Relaxed structures: I4/mmm Hf3Te2(001) on F-43m AlAs(100)

5 cells of Hf3Te2(001) on 4 of AlAs(100), with [120] along [01-1]; the film is strained by −2.6% and −2.6% in the plane and +1.8% along its normal. The learned potential PET-MAD placed the film on the substrate, for up to three pairs of terminations. DFT then relaxed up to 6 Å on each side of the interface, with the rest of the substrate held and the rest of the film rigid, and the same atoms of each slab alone.

The interface (28 Al, 28 As, 30 Hf and 20 Te atoms), relaxed in r2SCAN+rVV10:
106
Lattice="0 8.0146 0 -8.0146 0 0 0 0 50.4" pbc="T T F"
As -2.003 0.286 7.304
As -2.002 3.728 7.302
As -6.011 4.293 7.304
As -6.01 7.735 7.302
Al -6.008 2.007 7.48
Al -2.001 6.014 7.48
Al -4.006 4.005 8.774
Al 0 4.005 8.774
Al -8.013 8.013 8.774
Al -4.008 8.012 8.774
As -8 2 10.224
As -4.022 2.002 10.223
As -3.993 6.007 10.224
As -0.015 6.009 10.223
Al -6.011 2.004 11.636
Al -2.004 2.004 11.636
Al -6.011 6.011 11.636
Al -2.004 6.011 11.636
As -6.011 0 13.053
As -2.004 0 13.053
As -6.011 4.007 13.053
As -2.004 4.007 13.053
Al -4.007 0 14.47
Al 0 0 14.47
Al -4.007 4.007 14.47
Al 0 4.007 14.47
As -4.007 2.004 15.887
As 0 2.004 15.887
As -4.007 6.011 15.887
As 0 6.011 15.887
Al -6.011 2.004 17.303
Al -2.004 2.004 17.303
Al -6.011 6.011 17.303
Al -2.004 6.011 17.303
As -6.011 0 18.72
As -2.004 0 18.72
As -6.011 4.007 18.72
As -2.004 4.007 18.72
Al -4.008 -0.001 20.108
Al -4.008 4.006 20.133
Al 0 4.006 20.142
Al 0 0.001 20.167
As -4.025 1.982 21.491
As -3.995 6.03 21.49
As -0.006 2.025 21.63
As -8.011 5.989 21.626
Al -5.92 1.928 23.031
Al -2.123 2.014 23.012
Al -5.898 5.999 23.011
Al -2.096 6.082 23.024
Al -8.012 4.005 23.793
As -5.767 3.964 24.448
As -2.242 4.05 24.444
As -1.767 0.065 24.484
As -6.266 7.944 24.487
Al -4.015 7.984 25.212
Te -4.902 1.617 27.671
Te -3.33 6.389 27.657
Te -0.109 8.011 27.736
Te -1.708 3.189 27.756
Te -6.53 4.816 27.75
Hf -2.511 0.788 29.113
Hf -7.314 2.395 29.099
Hf -4.119 4.005 29.097
Hf -0.922 5.613 29.096
Hf -5.722 7.218 29.11
Hf -4.912 1.604 30.811
Hf -1.708 3.199 30.825
Hf -6.529 4.81 30.824
Hf -3.323 6.404 30.811
Hf -0.109 8.01 30.823
Hf -2.515 0.798 32.555
Hf -7.324 2.401 32.555
Hf -4.118 4.004 32.555
Hf -0.912 5.607 32.555
Hf -5.721 7.21 32.555
Te -4.921 1.598 33.902
Te -1.716 3.201 33.902
Te -6.524 4.804 33.902
Te -3.318 6.407 33.902
Te -0.113 8.01 33.902
Te -2.517 0.797 37.013
Te -7.326 2.4 37.013
Te -4.12 4.003 37.013
Te -0.914 5.606 37.013
Te -5.723 7.209 37.013
Hf -4.919 1.598 38.363
Hf -1.713 3.201 38.363
Hf -6.522 4.804 38.363
Hf -3.316 6.407 38.363
Hf -0.11 8.01 38.363
Hf -2.514 0.796 40.096
Hf -7.322 2.399 40.096
Hf -4.117 4.002 40.096
Hf -0.911 5.605 40.096
Hf -5.72 7.208 40.096
Hf -4.918 1.598 41.808
Hf -1.712 3.201 41.808
Hf -6.521 4.804 41.808
Hf -3.315 6.407 41.808
Hf -0.109 8.01 41.808
Te -2.514 0.796 43.159
Te -7.322 2.399 43.159
Te -4.117 4.002 43.159
Te -0.911 5.605 43.159
Te -5.719 7.208 43.159

The strained slab of I4/mmm Hf3Te2(001) alone (30 Hf and 20 Te atoms), relaxed in r2SCAN+rVV10:
50
Lattice="0 8.0146 0 -8.0146 0 0 0 0 28.8" pbc="T T F"
Te -4.925 1.598 6.681
Te -1.719 3.201 6.681
Te -6.528 4.804 6.681
Te -3.322 6.407 6.682
Te -0.116 8.01 6.681
Hf -2.521 0.797 8.065
Hf -7.33 2.399 8.065
Hf -4.124 4.002 8.065
Hf -0.918 5.605 8.065
Hf -5.726 7.208 8.065
Hf -4.925 1.598 9.767
Hf -1.719 3.201 9.767
Hf -6.528 4.804 9.767
Hf -3.323 6.407 9.767
Hf -0.117 8.01 9.767
Hf -2.521 0.797 11.497
Hf -7.33 2.4 11.497
Hf -4.124 4.002 11.497
Hf -0.918 5.605 11.497
Hf -5.727 7.208 11.497
Te -4.927 1.597 12.845
Te -1.722 3.2 12.845
Te -6.53 4.803 12.845
Te -3.325 6.406 12.845
Te -0.119 8.009 12.845
Te -2.523 0.796 15.956
Te -7.332 2.399 15.956
Te -4.126 4.002 15.956
Te -0.92 5.605 15.956
Te -5.729 7.208 15.956
Hf -4.925 1.597 17.306
Hf -1.719 3.2 17.306
Hf -6.528 4.803 17.306
Hf -3.322 6.406 17.306
Hf -0.116 8.008 17.306
Hf -2.52 0.795 19.038
Hf -7.329 2.398 19.038
Hf -4.123 4.001 19.038
Hf -0.917 5.604 19.038
Hf -5.726 7.207 19.038
Hf -4.924 1.597 20.751
Hf -1.718 3.2 20.751
Hf -6.527 4.803 20.751
Hf -3.321 6.406 20.751
Hf -0.115 8.009 20.751
Te -2.52 0.795 22.101
Te -7.328 2.398 22.101
Te -4.122 4.001 22.101
Te -0.917 5.604 22.101
Te -5.725 7.206 22.101

The interface (28 Al, 28 As, 30 Hf and 20 Te atoms), relaxed in r2SCAN+rVV10:
106
Lattice="0 8.0146 0 -8.0146 0 0 0 0 53.76" pbc="T T F"
As -2.001 3.984 7.436
As -6.008 7.992 7.436
Al -4.533 0.002 9.233
Al -3.483 4.006 9.229
Al -0.526 4.009 9.233
Al -7.49 8.014 9.229
As -8.011 2.005 10.545
As -4.007 2.004 10.547
As -4.003 6.012 10.545
As 0 6.012 10.547
Al -6.011 2.027 11.976
Al -2.003 1.98 11.974
Al -6.01 5.987 11.974
Al -2.004 6.035 11.976
As -6.011 0 13.385
As -2.004 0 13.385
As -6.011 4.007 13.385
As -2.004 4.007 13.385
Al -4.007 0 14.802
Al 0 0 14.802
Al -4.007 4.007 14.802
Al 0 4.007 14.802
As -4.007 2.004 16.219
As 0 2.004 16.219
As -4.007 6.011 16.219
As 0 6.011 16.219
Al -6.011 2.004 17.636
Al -2.004 2.004 17.636
Al -6.011 6.011 17.636
Al -2.004 6.011 17.636
As -6.011 0 19.052
As -2.004 0 19.052
As -6.011 4.007 19.052
As -2.004 4.007 19.052
Al -4.007 0 20.469
Al 0 0 20.469
Al -4.007 4.007 20.469
Al 0 4.007 20.469
As -7.993 2.002 21.904
As -4.012 2.003 21.88
As -8.012 6.011 21.879
As -4.028 6.011 21.905
Al -5.978 1.999 23.341
Al -2.014 2 23.286
Al -6.045 6.011 23.338
Al -1.993 6.01 23.29
As -2.002 -0.001 24.713
As -2.004 4.002 24.708
As -6.021 4.005 24.793
As -6.015 8.01 24.801
Al -0.043 0.537 26.074
Al -0.046 3.467 26.07
Al -3.974 4.532 26.053
Al -3.967 7.467 26.061
As -3.668 5.993 27.833
As -0.308 2.004 27.858
Te -3.549 3.019 30.841
Te -0.334 4.619 30.846
Te -6.745 1.412 30.882
Te -5.152 6.225 30.888
Te -1.942 7.825 30.853
Hf -4.341 0.613 32.239
Hf -1.141 2.216 32.222
Hf -5.949 3.818 32.236
Hf -2.742 5.42 32.224
Hf -7.555 7.025 32.241
Hf -3.543 3.021 33.948
Hf -0.341 4.616 33.949
Hf -6.751 1.414 33.959
Hf -5.146 6.221 33.962
Hf -1.942 7.824 33.95
Hf -4.346 0.612 35.688
Hf -1.14 2.215 35.688
Hf -5.949 3.818 35.688
Hf -2.743 5.421 35.688
Hf -7.552 7.024 35.688
Te -6.753 1.413 37.036
Te -3.547 3.015 37.036
Te -0.341 4.618 37.036
Te -5.15 6.221 37.036
Te -1.944 7.824 37.036
Te -4.348 0.611 40.147
Te -1.142 2.214 40.147
Te -5.951 3.817 40.147
Te -2.745 5.42 40.147
Te -7.554 7.023 40.147
Hf -6.75 1.412 41.497
Hf -3.544 3.015 41.497
Hf -0.338 4.618 41.497
Hf -5.147 6.221 41.497
Hf -1.941 7.824 41.497
Hf -4.345 0.61 43.23
Hf -1.139 2.213 43.23
Hf -5.948 3.816 43.23
Hf -2.742 5.419 43.23
Hf -7.551 7.022 43.23
Hf -6.749 1.412 44.942
Hf -3.543 3.015 44.942
Hf -0.337 4.618 44.942
Hf -5.146 6.221 44.942
Hf -1.94 7.824 44.942
Te -4.345 0.61 46.293
Te -1.139 2.213 46.293
Te -5.948 3.816 46.293
Te -2.742 5.419 46.293
Te -7.551 7.022 46.293
